Relaxed structures from a DFT study of one Pb atom on free-standing graphene with a four-atom hole (one C and its three neighbours) whose 6 rim atoms each carry one H

They can include metastable forms and reference structures, such as a clean host or a free molecule. Learned potentials proposed many of the starting structures, and made any amorphous part.

A slab (C68H6Pb), relaxed in r2SCAN+rVV10:
75
Lattice="14.7285 0 0 -7.3642 12.7552 0 0 0 14" pbc="T T F"
H -5.509 12.594 5.624
H -6.318 11.226 5.654
H 0.434 1.714 6.337
C 2.547 0.127 6.392
C 8.521 10.492 6.429
H 6.096 11.529 6.408
C -4.918 9.866 6.638
C -3.637 12.079 6.626
C 2.519 1.536 6.685
C 1.324 2.232 6.664
C 7.291 9.81 6.736
C 6.092 10.497 6.729
C -3.68 10.627 6.702
C 4.928 0.012 6.945
C 3.718 2.174 7.043
C 9.817 8.482 6.95
C -2.454 9.919 6.952
C 4.925 1.436 7.075
C 1.234 3.563 7.096
C -3.684 7.789 7.088
C 8.582 7.772 7.089
C 7.34 8.449 7.079
C -2.458 8.504 7.077
C -1.231 10.63 7.087
C -1.224 12.05 7.099
C 7.36 0.004 7.25
C 6.136 2.132 7.248
C 3.69 3.569 7.234
C 8.585 6.374 7.25
C 11.04 6.377 7.227
C -1.232 7.794 7.221
C -0.003 9.923 7.239
C 4.895 9.906 7.156
C 7.359 1.421 7.293
C 6.132 3.55 7.334
C -0.004 4.243 7.331
C 2.458 4.269 7.256
C 4.912 4.264 7.349
C -2.461 5.668 7.307
C -0.007 5.657 7.336
C 7.355 5.668 7.34
C 9.812 5.67 7.28
C -1.235 6.379 7.306
C 1.22 6.381 7.339
C 1.22 7.798 7.332
C 6.117 7.775 7.268
C -0.008 8.507 7.262
C 4.895 8.491 7.299
C 1.219 10.633 7.341
C 1.222 12.051 7.343
C 8.574 2.133 7.385
C 8.581 3.548 7.379
C 7.356 4.256 7.365
C 9.804 4.261 7.373
C 12.259 4.258 7.428
C 2.448 5.678 7.374
C 4.903 5.671 7.407
C 3.674 6.38 7.42
C 6.127 6.368 7.363
C 3.67 7.794 7.399
C 2.447 8.507 7.364
C 2.459 9.931 7.379
C 3.685 10.636 7.389
C 9.802 0.009 7.466
C 9.797 1.425 7.476
C -1.242 3.532 7.542
C 11.029 3.556 7.456
C 11.006 2.149 7.564
C 3.681 12.065 7.592
C 12.215 1.453 7.826
C 12.177 0.053 7.917
C 13.412 2.182 7.88
H -0.414 1.643 8.134
H 5.729 12.301 8.184
Pb -5.649 11.791 8.376

A slab (C68H6Pb), relaxed in r2SCAN+rVV10:
75
Lattice="14.7285 0 0 -7.3642 12.7552 0 0 0 14" pbc="T T F"
H -6.185 11.461 5.054
H 6.11 11.567 5.422
C 8.567 10.466 5.47
C 7.332 9.825 5.685
C 6.108 10.521 5.697
C -4.943 9.882 5.837
C 7.34 8.446 6.007
C -3.707 10.617 6.017
C 8.571 7.761 6.086
C 9.798 8.473 6.054
C -2.478 9.909 6.118
C 4.91 9.914 6.098
C 8.569 6.354 6.219
C -3.702 7.778 6.205
C 6.112 7.769 6.165
C -2.472 8.486 6.203
C 4.893 8.487 6.211
C -1.243 10.615 6.195
C -3.69 12.025 6.227
C -1.237 12.031 6.182
C -2.462 12.737 6.216
C -0.012 12.745 6.227
C 4.912 1.406 6.289
C 7.348 1.407 6.254
C 6.126 2.117 6.269
C 8.56 2.12 6.329
C 6.115 3.533 6.3
C 8.563 3.536 6.329
C 7.339 4.241 6.289
C 7.34 5.653 6.255
C 9.793 5.657 6.312
C 6.112 6.359 6.264
C 11.024 6.366 6.332
C -1.247 7.781 6.349
C 3.669 7.787 6.346
C -0.016 8.493 6.347
C -0.011 9.91 6.282
C 2.457 9.923 6.336
C 1.216 10.622 6.318
C 3.688 10.636 6.343
C 1.214 12.04 6.296
C 9.792 -0.001 6.433
C 3.712 2.137 6.403
C 3.672 3.547 6.439
C 4.892 4.248 6.361
C 9.784 4.249 6.391
C 4.889 5.663 6.356
C 3.664 6.372 6.412
C 1.212 7.787 6.407
C 2.441 8.497 6.35
C 2.508 0.018 6.529
C 2.5 1.426 6.497
C 9.777 1.414 6.457
H 0.401 1.552 6.496
C -2.482 5.661 6.487
C 2.435 5.666 6.518
C -1.251 6.368 6.505
C 1.205 6.367 6.522
C 10.999 3.55 6.569
C 2.434 4.252 6.569
C -0.023 5.65 6.628
C 3.667 12.057 6.592
H -5.814 12.291 6.596
C 1.289 2.116 6.725
C 10.967 2.142 6.654
C 1.212 3.54 6.731
C 12.228 4.254 6.655
C -0.027 4.237 6.819
C 12.132 0.04 7.041
C 12.132 1.449 7.049
C -1.299 3.543 6.962
C 13.286 2.201 7.336
H 5.665 12.282 7.362
H -0.649 1.674 7.833
Pb 1.996 0.966 8.946

A slab (C68H6Pb), relaxed in r2SCAN+rVV10:
75
Lattice="14.7285 0 0 -7.3642 12.7552 0 0 0 14" pbc="T T F"
H 5.848 10.008 5.165
Pb 5.65 12.64 5.554
H -6.127 11.466 6.002
C 6.057 10.428 6.167
C 8.59 10.485 6.454
C 7.379 9.846 6.576
C -4.903 9.913 6.882
C 7.373 8.492 7.01
C 4.896 9.902 6.979
C -4.897 8.517 7.127
C -3.688 10.652 7.086
C 6.144 7.801 7.167
C 8.601 7.81 7.166
C 4.903 8.518 7.209
C -2.46 9.954 7.235
C -3.678 12.091 7.224
C 4.933 0.037 7.263
C 7.391 0.032 7.308
H 0.418 1.609 7.325
C 6.149 6.408 7.346
C 8.602 6.404 7.342
C -3.671 7.823 7.325
C -2.448 8.532 7.334
C 3.73 10.647 7.264
C -1.218 10.661 7.298
C -1.207 12.08 7.265
C 1.255 12.078 7.333
C 9.848 0.033 7.414
C 2.525 0.08 7.403
C 2.516 1.478 7.449
C 4.944 1.453 7.364
C 7.391 1.45 7.356
C 3.738 2.18 7.45
C 6.169 2.161 7.383
C 8.612 2.159 7.437
C 6.157 3.577 7.428
C 7.382 4.285 7.428
C 7.38 5.699 7.376
C 3.69 7.82 7.443
C 2.466 8.531 7.448
C 2.48 9.947 7.381
C 0.012 9.952 7.383
C 1.249 10.658 7.376
C 9.834 1.455 7.511
C 1.312 2.184 7.5
C 3.708 3.588 7.527
C 8.605 3.579 7.467
C 4.933 4.293 7.48
C 9.822 4.295 7.533
C 4.923 5.703 7.468
C 9.827 5.705 7.454
C -3.674 6.413 7.469
C 3.695 6.407 7.532
C -1.222 7.825 7.484
C 1.232 7.82 7.522
C 0.009 8.534 7.468
C 3.725 12.085 7.473
C 2.475 4.285 7.643
C -2.453 5.711 7.623
C 2.468 5.7 7.632
C -1.223 6.415 7.633
C 1.234 6.404 7.627
H -5.781 12.343 7.581
C 11.033 2.18 7.714
C 1.24 3.56 7.696
C 11.041 3.593 7.69
C 0.002 5.687 7.722
C -2.465 4.303 7.78
C 12.259 0.054 7.895
C -0.004 4.276 7.862
C -1.26 3.591 8.047
C 12.223 1.488 8.056
H 5.708 12.247 8.346
C 13.349 2.235 8.401
H -0.543 1.714 8.836

A slab (C68H6Pb), relaxed in r2SCAN+rVV10:
75
Lattice="14.7285 0 0 -7.3642 12.7552 0 0 0 14" pbc="T T F"
Pb -5.881 11.129 5.388
H 0.483 1.649 5.86
C 1.353 2.201 6.175
C 2.508 1.491 6.426
C 1.245 3.576 6.47
C 3.717 2.17 6.64
C 2.464 4.286 6.638
C 3.696 3.581 6.661
C 0.002 4.254 6.696
C 2.436 0.073 6.759
C 4.91 1.436 6.833
C 4.913 4.274 6.801
C -0.005 5.666 6.815
C 2.451 5.691 6.814
C 6.127 2.134 6.894
C -1.239 3.536 6.89
C 6.129 3.554 6.862
C 7.352 4.257 6.923
C 12.255 4.262 6.887
C -2.466 5.676 6.897
C 4.901 5.679 6.914
C -1.236 6.383 6.92
C 1.221 6.391 6.865
C 3.674 6.389 6.942
C 4.895 0.005 6.956
C 7.35 1.422 7.003
C 8.567 2.131 7.011
C 8.576 3.549 6.956
C 11.023 3.562 6.965
C 9.797 4.266 6.953
C 7.35 5.669 6.987
C 9.805 5.676 6.969
C 6.122 6.369 7.036
C 8.578 6.375 7.039
C 11.034 6.384 6.97
C -1.235 7.797 7.027
C 1.22 7.802 7.029
C -3.695 12.078 7.038
C 7.352 0.005 7.083
C 9.791 1.423 7.102
C 10.995 2.156 7.068
C -3.692 7.796 7.083
C 3.667 7.792 7.133
C -2.465 8.511 7.106
C -0.009 8.51 7.067
C -0.003 9.925 7.127
C -1.238 10.637 7.113
C -1.238 12.051 7.061
C 9.803 0.009 7.232
C 12.217 1.459 7.167
C 13.418 2.174 7.153
C 8.576 7.773 7.211
C 2.443 8.504 7.167
C 9.81 8.485 7.237
C -2.468 9.93 7.153
C 1.223 10.634 7.199
C -3.705 10.653 7.222
C 1.217 12.053 7.192
H 5.809 12.344 7.189
C 12.211 0.066 7.258
C 6.111 7.762 7.254
C 4.887 8.474 7.34
C 2.46 9.926 7.29
H -0.422 1.617 7.394
C 7.338 8.439 7.382
C -4.928 9.894 7.445
C 3.686 12.062 7.355
C 3.681 10.619 7.479
H -5.69 12.749 7.516
C 4.889 9.859 7.676
C 7.319 9.779 7.825
C 8.555 10.502 7.813
C 6.11 10.394 8.124
H -6.159 11.431 8.36
H 6.139 11.354 8.612

A slab (C68H6Pb), relaxed in r2SCAN+rVV10:
75
Lattice="14.7285 0 0 -7.3642 12.7552 0 0 0 14" pbc="T T F"
H 5.89 10.029 5.137
Pb 5.692 12.661 5.533
H -6.097 11.508 6.045
C 6.089 10.448 6.143
C 8.619 10.513 6.466
C 7.41 9.866 6.558
C -4.876 9.931 6.884
C 4.924 9.915 6.944
C 7.401 8.504 6.966
C 6.172 7.811 7.115
C 8.63 7.821 7.117
C -4.868 8.529 7.096
C -3.661 10.665 7.1
C 4.932 8.529 7.166
C -2.431 9.965 7.229
C 3.758 10.657 7.23
C -1.178 12.09 7.249
C 4.963 0.047 7.267
C 7.419 0.042 7.271
C 7.419 1.46 7.305
C 6.198 2.172 7.346
C 7.408 5.709 7.305
C 6.177 6.418 7.286
C 8.631 6.414 7.274
C -3.643 7.834 7.288
C -2.419 8.542 7.311
C 2.508 9.957 7.347
C -1.189 10.672 7.284
C 1.278 10.668 7.344
C -3.649 12.1 7.256
C 1.283 12.088 7.291
C 9.876 0.043 7.364
C 4.974 1.463 7.36
C 9.862 1.466 7.448
H 0.454 1.605 7.416
C 8.64 2.17 7.368
C 6.186 3.587 7.378
C 8.634 3.589 7.391
C 4.962 4.304 7.445
C 7.41 4.295 7.357
C 4.952 5.713 7.422
C 9.856 5.714 7.384
C -3.645 6.423 7.416
C 3.719 7.83 7.405
C 0.038 8.544 7.445
C 2.495 8.541 7.416
C 0.041 9.962 7.36
C 3.752 12.097 7.435
C 2.558 0.086 7.468
C 2.549 1.484 7.504
C 3.769 2.189 7.466
C 3.738 3.598 7.523
C 9.852 4.305 7.457
C 3.724 6.417 7.497
C -1.193 7.835 7.459
C 1.261 7.83 7.497
C 1.346 2.189 7.564
C 11.069 3.604 7.626
C 2.504 4.296 7.645
C -2.424 5.721 7.578
C 2.498 5.71 7.615
C -1.195 6.425 7.605
C 1.263 6.414 7.611
C 11.06 2.192 7.656
C 1.27 3.57 7.723
C -2.438 4.313 7.735
C 0.03 5.697 7.709
H -5.741 12.345 7.668
C 12.281 0.067 7.868
C 0.023 4.287 7.865
C 12.243 1.501 8.025
C -1.238 3.603 8.032
H 5.725 12.261 8.327
C 13.359 2.25 8.395
H -0.549 1.731 8.863
